Relaxed structures from a DFT study of C on Si's site next to interstitial H in Si3N4 (P63/m)

They can include metastable forms and reference structures, such as a clean host or a free molecule. Learned potentials proposed many of the starting structures, and made any amorphous part.

A periodic cell (CHN96Si71, charge -3), relaxed in DD-r2SCAN (24.8% exact exchange):
169
Lattice="0 -13.1054 0 11.3496 -6.5527 0 -3.7832 6.5527 11.5686" pbc="T T T"
N 8.576 -15.256 0.716
Si 5.349 -14.626 0.728
Si 9.964 -14.219 0.708
N 1.334 -11.154 0.728
N 8.941 -11.105 0.738
Si 7.313 -10.46 0.716
Si -0.225 -10.417 0.733
N -0.01 -8.71 0.721
N 4.772 -8.686 0.724
N 7.576 -8.737 0.745
Si 1.592 -8.06 0.708
Si 9.149 -8.072 0.717
Si 6.201 -7.724 0.712
N 1.402 -6.344 0.733
N 8.98 -6.344 0.726
N 5.156 -4.63 0.71
Si 3.575 -3.924 0.731
N 1.031 -2.183 0.728
N 3.78 -2.22 0.716
Si 2.423 -1.162 0.723
N 5.084 -12.948 0.753
N 10.328 -17.475 2.18
Si 7.775 -15.762 2.161
N 6.199 -15.07 2.169
N 2.375 -13.309 2.16
N 9.935 -13.296 2.168
Si 5.169 -11.951 2.156
Si 2.2 -11.591 2.16
Si 9.765 -11.571 2.17
N 6.569 -10.955 2.229
N 3.781 -10.912 2.169
Si 3.984 -9.202 2.159
N 2.399 -8.508 2.173
N 9.987 -8.506 2.167
N 6.177 -6.761 2.162
Si 1.386 -5.4 2.195
Si 8.943 -5.403 2.17
Si 5.99 -5.048 2.166
N 0.007 -4.364 2.184
N 2.788 -4.401 2.181
N 7.573 -4.366 2.153
Si 0.214 -2.657 2.17
N 8.583 -15.273 3.606
Si 5.361 -14.612 3.616
Si 9.973 -14.242 3.613
N 5.183 -12.895 3.619
N 1.367 -11.135 3.609
N 8.952 -11.137 3.636
Si -0.21 -10.435 3.621
Si 7.367 -10.446 3.634
N -0.003 -8.727 3.619
N 4.785 -8.697 3.61
N 7.563 -8.735 3.618
Si 9.144 -8.07 3.614
Si 1.579 -8.034 3.622
Si 6.194 -7.701 3.61
N 1.398 -6.328 3.645
N 8.969 -6.348 3.611
N 5.175 -4.582 3.601
N 3.788 -2.183 3.597
N 1.01 -2.143 3.602
Si 2.42 -1.149 3.609
Si 3.579 -3.906 3.67
Si 7.772 -2.675 5.049
N -1.39 -1.983 5.043
N 2.416 -0.175 5.031
Si 5.159 -11.942 5.055
Si 2.21 -11.582 5.05
N 3.787 -10.903 5.06
N 6.531 -10.906 5.068
Si 3.995 -9.198 5.059
N 2.41 -8.523 5.059
N -1.404 -6.757 5.063
N 6.166 -6.759 5.056
Si 8.933 -5.417 5.067
Si 1.453 -5.342 5.127
Si -1.563 -5.03 5.085
Si 5.947 -5.04 5.071
N 2.847 -4.396 5.089
N 7.556 -4.381 5.052
N 0.016 -4.346 5.107
Si 0.211 -2.628 5.059
N 6.211 -1.944 5.056
N -1.012 2.153 5.06
N 0.95 -1.996 6.444
N 8.606 -15.306 6.477
N 5.214 -12.87 6.505
N 1.378 -11.163 6.506
N 8.857 -11.199 6.498
Si -0.201 -10.47 6.509
Si 7.33 -10.419 6.51
N -0.003 -8.768 6.508
N 4.798 -8.701 6.509
N 7.578 -8.725 6.511
Si 1.573 -8.083 6.506
Si 9.207 -8.1 6.546
Si -1.37 -7.721 6.495
Si 6.209 -7.69 6.511
N 1.35 -6.403 6.503
N 8.995 -6.368 6.502
N 5.149 -4.612 6.525
N 3.798 -2.112 6.495
Si 5.377 -1.486 6.507
Si 2.412 -1.119 6.484
Si 3.599 -3.789 6.92
N 2.014 -4.033 7.531
Si 1.198 -5.416 7.919
Si 6.037 -5.011 7.935
N 7.634 -4.38 7.913
Si 0.535 -2.93 7.885
Si 7.815 -2.677 7.936
N -1.313 -2.023 7.949
N 6.279 -1.908 7.926
Si 5.155 -11.94 7.953
N 3.776 -10.917 7.955
N 6.514 -10.886 7.958
Si 3.992 -9.21 7.953
N 2.411 -8.527 7.954
N -1.476 -6.812 7.952
N 6.182 -6.744 7.958
Si -1.74 -5.099 7.976
N -0.219 -4.474 8.032
N 2.422 -0.217 7.966
Si -2.371 1.119 7.951
Si 2.204 1.479 7.96
N -0.981 2.14 7.959
C 4.059 -3.659 8.856
N 5.272 -4.398 9.335
N 3.934 -2.219 9.316
Si 7.305 -10.411 9.419
N 0.01 -8.748 9.399
N 4.8 -8.708 9.398
N 7.574 -8.72 9.415
Si 1.587 -8.04 9.397
Si -1.376 -7.729 9.402
Si 6.204 -7.68 9.401
N 1.398 -6.34 9.387
N -2.548 -4.676 9.432
H 3.252 -4.136 9.353
N 1.058 -2.195 9.402
Si -2.138 -1.549 9.356
Si 5.447 -1.483 9.382
Si 2.497 -1.26 9.382
N -2.367 0.186 9.4
N 5.228 0.232 9.404
N 1.374 1.939 9.404
Si -0.195 2.648 9.407
N -2.747 4.341 9.402
N 3.774 -10.921 10.842
Si 3.986 -9.209 10.841
N 2.411 -8.508 10.847
N -1.423 -6.78 10.843
N 6.127 -6.712 10.83
Si -1.626 -5.057 10.84
Si 5.93 -4.966 10.822
N -0.066 -4.39 10.844
Si 0.237 -2.696 10.819
N -1.358 -1.974 10.844
N 2.447 -0.246 10.82
Si -2.417 1.135 10.843
Si 2.209 1.465 10.834
N -1.009 2.145 10.845
Si 5.153 -11.947 10.855
N 6.504 -10.885 10.873
Si 1.362 -5.388 10.872
N 7.567 -4.377 10.855
Si 7.793 -2.678 10.851
N 6.25 -1.919 10.853
N 2.614 -4.394 11.062

A periodic cell (CHN96Si71, charge +1), relaxed in r2SCAN:
169
Lattice="0 -13.173 0 11.4081 -6.5865 0 -3.8027 6.5865 11.6245" pbc="T T T"
N 7.586 -8.819 0.65
N 8.62 -15.349 0.728
Si 5.393 -14.702 0.724
Si 10.026 -14.339 0.732
N 5.234 -12.964 0.697
N 1.389 -11.196 0.722
N 9 -11.222 0.725
Si -0.2 -10.497 0.724
Si 7.437 -10.547 0.656
N 0.004 -8.78 0.725
N 4.83 -8.791 0.721
Si 1.594 -8.101 0.731
Si 9.189 -8.109 0.706
Si 6.206 -7.74 0.718
N 1.4 -6.375 0.737
N 9.001 -6.386 0.713
N 5.169 -4.595 0.741
N 1.01 -2.182 0.718
N 3.795 -2.189 0.734
Si 2.411 -1.155 0.725
Si 3.58 -3.906 0.751
N 6.598 -11.014 2.105
N 10.393 -17.589 2.172
Si 7.811 -15.851 2.181
N 6.225 -15.145 2.179
N 2.39 -13.383 2.179
N 10.001 -13.386 2.18
Si 5.184 -12.023 2.156
Si 2.211 -11.658 2.18
Si 9.832 -11.666 2.189
N 3.805 -10.985 2.172
Si 4.011 -9.27 2.178
N 10.019 -8.565 2.162
N 2.433 -8.55 2.182
N 6.195 -6.799 2.172
Si 1.387 -5.43 2.197
Si 8.985 -5.434 2.173
Si 6.007 -5.067 2.183
N 0.003 -4.392 2.175
N 2.783 -4.404 2.217
N 7.601 -4.395 2.183
Si 0.204 -2.675 2.175
N 8.619 -15.35 3.634
Si 5.392 -14.693 3.633
Si 10.026 -14.336 3.635
N 5.218 -12.966 3.613
N 1.376 -11.207 3.631
N 8.981 -11.207 3.622
Si -0.208 -10.503 3.629
Si 7.396 -10.503 3.591
N 0.003 -8.784 3.631
N 4.824 -8.773 3.629
N 7.605 -8.787 3.598
Si 1.594 -8.104 3.638
Si 9.197 -8.106 3.623
Si 6.222 -7.748 3.625
N 9.014 -6.383 3.628
N 5.172 -4.624 3.644
N 1.013 -2.178 3.629
Si 2.416 -1.157 3.636
N 1.419 -6.375 3.655
Si 3.59 -3.912 3.683
N 3.799 -2.196 3.66
Si 5.186 -12.017 5.068
Si 2.209 -11.655 5.087
N 3.803 -10.98 5.081
N 6.594 -10.998 5.054
Si 4.012 -9.264 5.084
N 2.43 -8.555 5.09
N -1.411 -6.795 5.085
N 6.198 -6.799 5.08
Si 1.389 -5.429 5.112
Si 8.99 -5.432 5.083
Si -1.589 -5.071 5.079
Si 6.024 -5.077 5.077
N 0.003 -4.395 5.086
N 7.607 -4.393 5.094
Si 0.21 -2.678 5.085
Si 7.811 -2.675 5.087
N -1.372 -1.966 5.08
N 6.221 -1.975 5.09
N 2.395 -0.211 5.091
N -1.019 2.175 5.083
N 2.797 -4.412 5.175
N 8.623 -15.358 6.542
N 5.21 -12.964 6.527
N 1.371 -11.186 6.534
N 8.995 -11.194 6.531
Si -0.218 -10.495 6.538
Si 7.407 -10.493 6.512
N -0.003 -8.777 6.542
N 4.821 -8.761 6.536
N 7.611 -8.777 6.521
Si 1.594 -8.114 6.544
Si 9.201 -8.101 6.533
Si -1.387 -7.742 6.539
Si 6.225 -7.749 6.53
N 9.003 -6.377 6.541
N 5.197 -4.628 6.542
N 1.031 -2.195 6.543
Si 5.391 -1.516 6.544
Si 2.419 -1.156 6.546
N 1.431 -6.377 6.568
Si 3.638 -3.932 6.637
N 3.796 -2.215 6.605
Si 5.2 -11.99 7.97
N 3.805 -10.97 7.985
N 6.602 -10.976 7.966
Si 4.015 -9.259 7.99
N 2.425 -8.57 7.995
N -1.409 -6.789 7.99
N 6.188 -6.802 7.995
Si 1.367 -5.475 8.037
Si -1.577 -5.063 7.984
Si 6.006 -5.092 7.972
N 0.035 -4.388 7.996
N 7.572 -4.393 8.031
Si 0.216 -2.665 7.997
Si 7.809 -2.669 7.993
N -1.37 -1.968 7.989
N 6.233 -1.961 7.99
N 2.368 -0.177 7.976
Si -2.435 1.152 7.997
Si 2.206 1.545 7.987
N -1.036 2.173 7.991
N 2.945 -4.602 8.219
Si 7.407 -10.502 9.433
N -0.024 -8.803 9.449
N 4.82 -8.762 9.445
N 7.614 -8.785 9.438
Si 1.571 -8.163 9.446
Si 6.229 -7.762 9.443
Si -1.386 -7.741 9.444
N 1.341 -6.447 9.445
N 5.001 -4.713 9.444
N -2.406 -4.606 9.439
C 3.632 -4.633 9.437
N 1.026 -2.167 9.446
Si -2.207 -1.519 9.444
Si 5.425 -1.442 9.429
Si 2.382 -1.087 9.437
N -2.403 0.204 9.45
N 5.286 0.27 9.425
N 1.368 1.986 9.447
N -2.792 4.413 9.444
N 3.817 -2.005 9.457
Si -0.232 2.659 9.453
H 3.72 -2.632 10.234
N 2.945 -4.598 10.671
Si 5.193 -11.998 10.891
N 3.799 -10.976 10.899
N 6.598 -10.984 10.895
Si 4.013 -9.264 10.899
N 2.422 -8.573 10.897
N -1.409 -6.789 10.898
N 6.187 -6.805 10.892
Si 1.364 -5.474 10.852
Si -1.579 -5.064 10.897
Si 6.005 -5.097 10.916
N 0.033 -4.388 10.886
N 7.57 -4.396 10.862
Si 0.211 -2.664 10.891
Si 7.805 -2.673 10.889
N -1.372 -1.967 10.9
N 6.217 -1.978 10.878
N 2.329 -0.179 10.915
Si -2.434 1.151 10.904
Si 2.197 1.541 10.909
N -1.037 2.174 10.917

A periodic cell (CHN96Si71, charge -1), relaxed in r2SCAN:
169
Lattice="0 -13.173 0 11.4081 -6.5865 0 -3.8027 6.5865 11.6245" pbc="T T T"
Si 7.421 -10.516 0.584
N 8.618 -15.349 0.729
Si 5.385 -14.697 0.729
Si 10.023 -14.332 0.727
N 5.181 -12.979 0.718
N 1.385 -11.198 0.726
N 9.005 -11.2 0.707
Si -0.203 -10.495 0.725
N 0.002 -8.778 0.735
N 4.828 -8.78 0.723
N 7.597 -8.796 0.711
Si 1.593 -8.103 0.73
Si 9.188 -8.112 0.699
Si 6.225 -7.743 0.709
N 1.406 -6.377 0.737
N 9.011 -6.379 0.721
N 5.176 -4.597 0.744
N 1.02 -2.188 0.725
N 3.794 -2.198 0.733
Si 2.413 -1.157 0.728
Si 3.587 -3.914 0.753
N 6.6 -11.006 2.09
N 10.391 -17.585 2.177
Si 7.808 -15.851 2.182
N 6.225 -15.143 2.183
N 2.383 -13.383 2.184
N 9.995 -13.38 2.177
Si 5.192 -12.018 2.157
Si 2.214 -11.657 2.183
Si 9.818 -11.653 2.164
N 3.804 -10.982 2.182
Si 4.016 -9.266 2.174
N 2.432 -8.552 2.183
N 10.029 -8.554 2.17
N 6.189 -6.795 2.177
Si 1.384 -5.428 2.195
Si 8.984 -5.435 2.172
Si 6.006 -5.069 2.19
N 0.001 -4.392 2.175
N 2.787 -4.411 2.22
N 7.601 -4.393 2.189
Si 0.204 -2.673 2.176
N 8.619 -15.351 3.634
Si 5.391 -14.69 3.639
Si 10.021 -14.33 3.631
N 5.218 -12.963 3.619
N 1.376 -11.204 3.634
N 8.977 -11.204 3.612
Si -0.209 -10.5 3.633
Si 7.389 -10.501 3.571
N -0.001 -8.781 3.634
N 4.821 -8.767 3.631
N 7.603 -8.784 3.616
Si 1.593 -8.102 3.637
Si 9.195 -8.108 3.622
Si 6.222 -7.743 3.627
N 1.414 -6.376 3.649
N 9.013 -6.381 3.631
N 1.015 -2.181 3.633
N 3.798 -2.195 3.648
Si 2.416 -1.157 3.641
N 5.173 -4.619 3.652
Si 3.587 -3.913 3.695
N 6.592 -10.996 5.048
Si 5.188 -12.019 5.077
Si 2.21 -11.657 5.092
N 3.802 -10.98 5.083
Si 4.011 -9.265 5.085
N 2.427 -8.556 5.089
N -1.421 -6.794 5.082
N 6.193 -6.794 5.085
Si 1.388 -5.429 5.111
Si 8.985 -5.432 5.085
Si -1.594 -5.067 5.07
Si 6.014 -5.068 5.099
N -0.002 -4.395 5.076
N 7.606 -4.392 5.092
Si 0.211 -2.679 5.09
Si 7.807 -2.673 5.091
N -1.374 -1.967 5.081
N 6.224 -1.968 5.092
N 2.387 -0.21 5.093
N -1.018 2.172 5.085
N 2.796 -4.418 5.176
N 8.625 -15.36 6.54
N 5.213 -12.964 6.532
N 1.376 -11.182 6.537
N 8.988 -11.198 6.526
Si -0.214 -10.501 6.543
Si 7.4 -10.494 6.51
N -0.008 -8.784 6.541
N 4.817 -8.763 6.538
N 7.606 -8.778 6.521
Si 1.584 -8.11 6.542
Si 9.197 -8.105 6.535
Si -1.389 -7.743 6.538
Si 6.221 -7.745 6.535
N 1.378 -6.392 6.548
N 9.008 -6.379 6.541
N 1.024 -2.194 6.542
N 5.202 -4.614 6.557
N 3.795 -2.209 6.557
Si 5.385 -1.524 6.561
Si 2.422 -1.157 6.56
Si 3.619 -3.929 6.681
Si 5.2 -12.013 7.993
N 3.802 -10.979 7.99
N 6.596 -10.976 7.967
Si 4.009 -9.269 7.992
N 2.424 -8.556 7.996
N -1.421 -6.791 7.988
N 6.192 -6.801 7.991
Si 1.388 -5.457 8.017
Si -1.576 -5.062 7.982
Si 6.009 -5.07 8.008
N 0.024 -4.389 7.984
N 7.594 -4.391 8.023
Si 0.22 -2.665 8.005
Si 7.8 -2.664 7.998
N -1.38 -1.977 7.986
N 6.239 -1.958 7.993
N 2.338 -0.191 7.984
Si -2.43 1.153 7.999
Si 2.205 1.515 7.996
N -1.022 2.163 7.995
N 2.91 -4.601 8.151
Si 7.403 -10.503 9.434
N -0.022 -8.801 9.449
N 4.818 -8.764 9.446
N 7.611 -8.785 9.441
Si 1.565 -8.138 9.447
Si 6.228 -7.752 9.444
Si -1.389 -7.741 9.445
N 1.313 -6.431 9.445
H 3.601 -6.073 9.445
C 3.658 -4.984 9.445
N -2.41 -4.61 9.44
N 5.098 -4.646 9.444
N 0.994 -2.145 9.445
N 3.808 -2.089 9.447
Si -2.205 -1.524 9.445
Si 5.325 -1.524 9.443
Si 2.468 -1.181 9.447
N 5.305 0.251 9.439
N -2.782 4.406 9.445
N -2.395 0.201 9.451
N 1.376 1.992 9.452
Si -0.22 2.659 9.456
N 2.911 -4.602 10.739
Si 5.198 -12.014 10.885
N 3.801 -10.979 10.904
N 6.596 -10.976 10.899
Si 4.008 -9.269 10.899
N 2.423 -8.556 10.899
N -1.42 -6.791 10.901
N 6.192 -6.801 10.896
Si 1.389 -5.457 10.873
Si -1.574 -5.063 10.898
Si 6.01 -5.069 10.881
N 0.026 -4.389 10.9
N 7.594 -4.391 10.87
Si 0.221 -2.665 10.884
Si 7.8 -2.664 10.892
N -1.379 -1.976 10.904
N 6.239 -1.958 10.893
N 2.337 -0.19 10.911
Si -2.429 1.154 10.903
Si 2.203 1.515 10.907
N -1.022 2.165 10.918

A periodic cell (CHN96Si71, charge -3), relaxed in r2SCAN:
169
Lattice="0 -13.173 0 11.4081 -6.5865 0 -3.8027 6.5865 11.6245" pbc="T T T"
N 8.62 -15.334 0.72
Si 5.376 -14.702 0.733
Si 10.015 -14.293 0.712
N 1.341 -11.213 0.731
N 8.986 -11.163 0.742
Si -0.226 -10.472 0.736
Si 7.35 -10.516 0.72
N -0.009 -8.756 0.725
N 7.614 -8.783 0.747
N 4.797 -8.73 0.728
Si 1.6 -8.101 0.711
Si 9.195 -8.114 0.72
Si 6.233 -7.763 0.715
N 1.409 -6.378 0.736
N 9.027 -6.377 0.729
N 5.182 -4.653 0.713
Si 3.593 -3.944 0.734
N 1.036 -2.193 0.731
N 3.799 -2.232 0.719
Si 2.435 -1.168 0.726
N 5.112 -13.015 0.757
N 10.381 -17.567 2.19
Si 7.815 -15.844 2.172
N 6.231 -15.148 2.181
N 2.387 -13.378 2.17
N 9.986 -13.365 2.178
Si 5.195 -12.014 2.167
Si 2.211 -11.651 2.17
Si 9.815 -11.631 2.181
N 3.801 -10.969 2.18
N 6.603 -11.011 2.239
Si 4.005 -9.249 2.17
N 2.413 -8.552 2.183
N 10.039 -8.55 2.177
N 6.209 -6.796 2.173
Si 1.393 -5.428 2.205
Si 8.989 -5.431 2.18
Si 6.021 -5.075 2.176
N 0.007 -4.386 2.194
N 2.802 -4.424 2.19
N 7.612 -4.388 2.164
Si 0.215 -2.671 2.18
N 8.628 -15.351 3.624
Si 5.389 -14.688 3.634
Si 10.024 -14.316 3.631
N 5.21 -12.962 3.638
N 1.374 -11.193 3.626
Si -0.211 -10.489 3.638
N -0.003 -8.773 3.637
N 7.602 -8.781 3.635
N 4.809 -8.741 3.628
Si 1.587 -8.076 3.639
Si 9.192 -8.112 3.632
Si 6.226 -7.74 3.627
N 9.016 -6.382 3.628
N 5.202 -4.606 3.618
N 1.015 -2.153 3.619
N 3.807 -2.195 3.615
Si 2.433 -1.155 3.626
N 8.997 -11.195 3.654
Si 7.404 -10.501 3.652
N 1.405 -6.361 3.661
Si 3.597 -3.928 3.686
Si 5.186 -12.004 5.08
Si 2.221 -11.642 5.074
N 3.807 -10.959 5.085
N 6.564 -10.962 5.093
Si 4.016 -9.245 5.083
N 2.423 -8.567 5.083
N -1.411 -6.791 5.087
N 6.198 -6.794 5.081
Si 8.979 -5.445 5.091
Si -1.572 -5.056 5.11
Si 5.978 -5.067 5.096
N 0.016 -4.368 5.131
N 2.861 -4.419 5.112
N 7.595 -4.403 5.076
Si 7.813 -2.689 5.074
Si 0.212 -2.641 5.083
N -1.397 -1.994 5.068
N 6.244 -1.954 5.081
N 2.428 -0.175 5.055
N -1.017 2.163 5.085
Si 1.461 -5.37 5.15
N 8.65 -15.385 6.508
N 5.242 -12.936 6.537
N 8.902 -11.257 6.53
N 1.385 -11.22 6.537
Si -0.202 -10.524 6.54
Si 7.368 -10.473 6.542
N -0.003 -8.812 6.539
N 7.617 -8.77 6.542
N 4.822 -8.745 6.54
Si 1.582 -8.125 6.537
Si -1.378 -7.761 6.527
Si 6.241 -7.73 6.542
N 1.36 -6.436 6.534
N 9.042 -6.401 6.534
N 3.818 -2.123 6.527
N 0.954 -2.004 6.474
Si 5.404 -1.494 6.539
Si 2.424 -1.124 6.515
Si 9.254 -8.142 6.577
N 5.176 -4.635 6.557
Si 3.618 -3.807 6.956
N 2.024 -4.051 7.565
Si 0.536 -2.944 7.924
Si 5.182 -12.001 7.991
N 3.795 -10.973 7.993
N 6.548 -10.943 7.997
Si 4.012 -9.256 7.991
N 2.424 -8.571 7.992
N -1.484 -6.847 7.99
N 6.214 -6.779 7.997
Si 1.207 -5.443 7.957
Si -1.748 -5.125 8.014
Si 6.069 -5.038 7.973
N 7.674 -4.403 7.952
Si 7.855 -2.691 7.974
N -1.319 -2.034 7.987
N 6.313 -1.917 7.965
N 2.432 -0.217 8.005
Si -2.383 1.125 7.989
Si 2.215 1.487 7.998
N -0.985 2.15 7.997
N -0.219 -4.497 8.072
C 4.076 -3.68 8.898
N 0.01 -8.793 9.444
N 4.824 -8.751 9.443
Si 1.595 -8.081 9.443
Si -1.383 -7.768 9.448
Si 6.236 -7.72 9.447
N 1.408 -6.373 9.433
N 5.298 -4.423 9.379
H 3.267 -4.154 9.409
N 1.063 -2.205 9.448
N 3.954 -2.228 9.363
Si -2.15 -1.557 9.4
Si 5.475 -1.488 9.428
Si 2.509 -1.265 9.428
N -2.378 0.187 9.444
N 5.256 0.235 9.45
N 1.381 1.95 9.449
N -2.761 4.364 9.448
Si 7.343 -10.466 9.464
N 7.613 -8.765 9.46
N -2.562 -4.701 9.477
Si -0.196 2.662 9.452
Si 5.179 -12.008 10.908
N 3.794 -10.977 10.894
N 6.537 -10.942 10.926
Si 4.006 -9.256 10.893
N 2.424 -8.552 10.9
N -1.43 -6.814 10.895
N 6.159 -6.747 10.883
Si 1.37 -5.416 10.926
Si -1.633 -5.083 10.892
Si 5.96 -4.993 10.875
N -0.065 -4.412 10.897
N 7.605 -4.399 10.908
Si 0.238 -2.709 10.872
Si 7.833 -2.692 10.904
N -1.364 -1.985 10.895
N 6.282 -1.928 10.905
N 2.458 -0.246 10.873
Si -2.43 1.141 10.895
Si 2.22 1.473 10.887
N -1.015 2.155 10.897
N 2.629 -4.417 11.112
